Relaxed point defects in Nb36O37 (Cmmm)

Each is one defect in a periodic cell, named by the atoms that it adds and removes. Nearby atoms may have rearranged, and its site needn't be the most stable one. Unless it was free, the lattice is the bulk crystal's, which may come from another functional.

One O vacancy (Nb72O73), relaxed in r2SCAN:
145
Lattice="0 -8.4408 0 -11.969 0 0 0 0 -17.9287" pbc="T T T"
O -10.484 -6.332 -16.427
O -7.481 -6.325 -16.431
O -4.488 -6.325 -16.431
O -1.486 -6.332 -16.427
Nb -10.455 -4.22 -16.428
Nb -1.514 -4.22 -16.428
O -10.484 -2.108 -16.427
O -7.481 -2.116 -16.431
O -4.488 -2.116 -16.431
O -1.486 -2.108 -16.427
Nb -10.503 0 -16.447
Nb -7.464 0 -16.449
Nb -4.505 0 -16.449
Nb -1.466 0 -16.447
Nb -7.629 -4.22 -16.284
Nb -4.34 -4.22 -16.284
Nb -8.973 -6.316 -14.941
Nb -2.996 -6.316 -14.941
O -5.985 -4.22 -14.942
O 0 -4.22 -14.943
Nb -8.973 -2.124 -14.941
Nb -2.996 -2.124 -14.941
O -5.985 0 -14.92
O 0 0 -14.933
Nb -7.48 -4.22 -13.452
Nb -4.489 -4.22 -13.452
O -10.473 -6.332 -13.444
O -7.49 -6.332 -13.426
O -4.479 -6.332 -13.426
O -1.496 -6.332 -13.444
Nb -10.472 -4.22 -13.446
Nb -1.497 -4.22 -13.446
O -10.473 -2.109 -13.444
O -7.49 -2.108 -13.426
O -4.479 -2.108 -13.426
O -1.496 -2.109 -13.444
Nb -10.482 0 -13.433
Nb -7.466 0 -13.41
Nb -4.503 0 -13.41
Nb -1.487 0 -13.433
Nb 0 -6.342 -11.955
Nb 0 -2.099 -11.955
Nb -5.985 -6.345 -11.945
O -8.975 -4.22 -11.95
O -2.994 -4.22 -11.95
Nb -5.985 -2.095 -11.945
O -8.98 0 -11.943
O -2.989 0 -11.943
O -10.473 -6.331 -10.458
O -7.479 -6.33 -10.451
O -4.49 -6.33 -10.451
O -1.496 -6.331 -10.458
Nb -10.472 -4.22 -10.458
Nb -1.497 -4.22 -10.458
O -10.473 -2.109 -10.458
O -7.479 -2.11 -10.451
O -4.49 -2.11 -10.451
O -1.496 -2.109 -10.458
Nb -10.477 0 -10.457
Nb -7.476 0 -10.462
Nb -4.493 0 -10.462
Nb -1.492 0 -10.457
Nb -7.491 -4.22 -10.442
Nb -4.478 -4.22 -10.442
Nb -8.98 -6.325 -8.964
Nb -2.989 -6.325 -8.964
O -5.985 -4.22 -8.964
O 0 -4.22 -8.964
Nb -8.98 -2.116 -8.964
Nb -2.989 -2.116 -8.964
O -5.985 0 -8.964
O 0 0 -8.964
O -10.473 -6.331 -7.47
O -7.479 -6.33 -7.478
O -4.49 -6.33 -7.478
O -1.496 -6.331 -7.47
Nb -10.472 -4.22 -7.47
Nb -7.491 -4.22 -7.487
Nb -4.478 -4.22 -7.487
Nb -1.497 -4.22 -7.47
O -10.473 -2.109 -7.47
O -7.479 -2.11 -7.478
O -4.49 -2.11 -7.478
O -1.496 -2.109 -7.47
Nb -10.477 0 -7.472
Nb -7.476 0 -7.466
Nb -4.493 0 -7.466
Nb -1.492 0 -7.472
Nb -5.985 -6.345 -5.984
Nb 0 -6.342 -5.974
O -8.975 -4.22 -5.979
O -2.994 -4.22 -5.979
Nb -5.985 -2.095 -5.984
Nb 0 -2.099 -5.974
O -8.98 0 -5.985
O -2.989 0 -5.985
O -10.473 -6.332 -4.484
O -7.49 -6.332 -4.502
O -4.479 -6.332 -4.502
O -1.496 -6.332 -4.484
Nb -10.472 -4.22 -4.483
Nb -7.48 -4.22 -4.476
Nb -4.489 -4.22 -4.476
Nb -1.497 -4.22 -4.483
O -10.473 -2.109 -4.484
O -7.49 -2.108 -4.502
O -4.479 -2.108 -4.502
O -1.496 -2.109 -4.484
Nb -10.482 0 -4.496
Nb -7.466 0 -4.519
Nb -4.503 0 -4.519
Nb -1.487 0 -4.496
Nb -8.973 -6.316 -2.988
Nb -2.996 -6.316 -2.988
O -5.985 -4.22 -2.987
O 0 -4.22 -2.985
Nb -8.973 -2.124 -2.988
Nb -2.996 -2.124 -2.988
O -5.985 0 -3.009
O 0 0 -2.996
Nb -7.629 -4.22 -1.645
Nb -4.34 -4.22 -1.645
O -10.484 -6.332 -1.502
O -7.481 -6.325 -1.498
O -4.488 -6.325 -1.498
O -1.486 -6.332 -1.502
Nb -10.455 -4.22 -1.5
Nb -1.514 -4.22 -1.5
O -10.484 -2.108 -1.502
O -7.481 -2.116 -1.498
O -4.488 -2.116 -1.498
O -1.486 -2.108 -1.502
Nb -10.503 0 -1.482
Nb -7.464 0 -1.48
Nb -4.505 0 -1.48
Nb -1.466 0 -1.482
Nb -5.985 -6.554 0
Nb 0 -6.358 0
O -8.969 -4.22 0
O -5.985 -4.22 0
O -3 -4.22 0
Nb 0 -2.083 0
Nb -5.985 -1.887 0
O -8.992 0 0
O -2.977 0 0
